Relaxed structures: Fm-3m HfC(100) on Im-3m W(110)

4 cells of HfC(100) on 6 of W(110), with [001] along [1-10]; the film is strained by +2.3% and −3.6% in the plane and +0.5% along its normal. The learned potential PET-MAD placed the film on the substrate, for up to three pairs of terminations. DFT then relaxed up to 6 Å on each side of the interface, with the rest of the substrate held and the rest of the film rigid, and the same atoms of each slab alone.

The interface (20 C, 20 Hf and 36 W atoms), relaxed in r2SCAN+rVV10:
76
Lattice="-3.6475 2.5792 0 -5.4713 -7.7376 0 0 0 35.84" pbc="T T F"
W -7.294 -6.445 6.563
W -4.558 -6.445 6.563
W -5.47 -3.866 6.563
W -2.735 -3.866 6.563
W -3.647 -1.287 6.563
W -0.911 -1.287 6.563
W -5.47 -7.736 8.713
W -6.382 -5.157 8.713
W -3.646 -5.157 8.713
W -4.558 -2.578 8.713
W -1.822 -2.578 8.713
W -2.734 0.001 8.713
W -4.559 -6.448 10.942
W -5.471 -3.869 10.942
W -2.736 -3.869 10.942
W -3.648 -1.29 10.942
W -0.912 -1.29 10.942
W -1.824 1.29 10.942
W -0.01 0.008 13.148
W -6.374 -5.14 13.161
W -7.276 -2.564 13.191
W -4.553 -2.584 13.208
W -5.479 -0.022 13.191
W -2.749 -0.015 13.161
W -1.861 1.317 15.313
W -4.548 -6.411 15.355
W -0.942 -1.311 15.355
W -5.445 -3.856 15.457
W -6.358 -1.307 15.522
W -3.65 -1.318 15.456
W -5.566 -7.669 17.379
W -6.484 -5.233 17.533
W -2.698 0.123 17.532
W -7.289 -2.742 17.809
W -5.316 0.05 17.807
W -4.437 -2.663 17.884
C -6.878 -6.74 19.243
Hf -8.734 -5.425 20.013
C -7.456 -3.333 19.99
C -4.809 0.409 19.99
Hf -5.599 -4.599 20.111
C -4.33 -2.737 20.09
Hf -2.996 -0.92 20.111
Hf -6.143 -1.454 20.2
C -8.828 -5.358 22.275
C -5.67 -4.73 22.355
Hf -7.485 -3.429 22.358
Hf -4.294 -2.761 22.406
C -6.12 -1.47 22.407
C -2.896 -0.808 22.355
Hf -4.728 0.469 22.358
Hf -7.005 -6.647 22.46
C -7.018 -6.638 24.686
Hf -8.842 -5.348 24.686
Hf -5.65 -4.704 24.686
C -7.474 -3.414 24.686
C -4.282 -2.769 24.686
Hf -6.106 -1.48 24.686
Hf -2.915 -0.835 24.686
C -4.738 0.455 24.686
Hf -7.017 -6.636 26.969
C -5.653 -4.707 27.025
Hf -7.473 -3.412 26.969
Hf -4.282 -2.767 26.969
C -6.109 -1.483 27.025
C -2.917 -0.838 27.025
Hf -4.737 0.457 26.969
C -3.373 2.386 27.025
Hf -8.843 -5.349 29.234
Hf -5.651 -4.704 29.234
Hf -6.107 -1.48 29.234
Hf -2.915 -0.835 29.234
C -7.476 -3.418 29.317
C -4.284 -2.773 29.317
C -4.74 0.451 29.317
C -1.549 1.096 29.317

The strained slab of Fm-3m HfC(100) alone (20 C and 20 Hf atoms), relaxed in r2SCAN+rVV10:
40
Lattice="-3.6475 2.5792 0 -5.4713 -7.7376 0 0 0 22.4" pbc="T T F"
C -7.004 -6.645 6.563
Hf -8.826 -5.353 6.637
Hf -5.634 -4.708 6.637
C -7.46 -3.421 6.563
C -4.268 -2.777 6.563
Hf -6.09 -1.485 6.637
Hf -2.899 -0.84 6.637
C -4.724 0.447 6.563
Hf -7.002 -6.643 8.9
C -8.826 -5.354 8.861
C -5.635 -4.709 8.861
Hf -7.458 -3.419 8.9
Hf -4.267 -2.774 8.9
C -6.091 -1.485 8.861
C -2.899 -0.84 8.861
Hf -4.723 0.45 8.9
C -7.002 -6.643 11.201
Hf -8.826 -5.353 11.201
Hf -5.634 -4.709 11.201
C -7.458 -3.419 11.201
C -4.267 -2.774 11.201
Hf -6.09 -1.485 11.201
Hf -2.899 -0.84 11.201
C -4.723 0.45 11.201
Hf -7.001 -6.641 13.483
C -8.829 -5.357 13.54
C -5.637 -4.712 13.54
Hf -7.457 -3.417 13.483
Hf -4.266 -2.772 13.483
C -6.093 -1.488 13.54
C -2.901 -0.843 13.54
Hf -4.722 0.452 13.483
Hf -8.827 -5.354 15.749
Hf -5.635 -4.709 15.749
Hf -6.091 -1.485 15.749
Hf -2.899 -0.84 15.749
C -7.004 -6.647 15.832
C -7.46 -3.423 15.832
C -4.269 -2.778 15.832
C -4.725 0.446 15.832
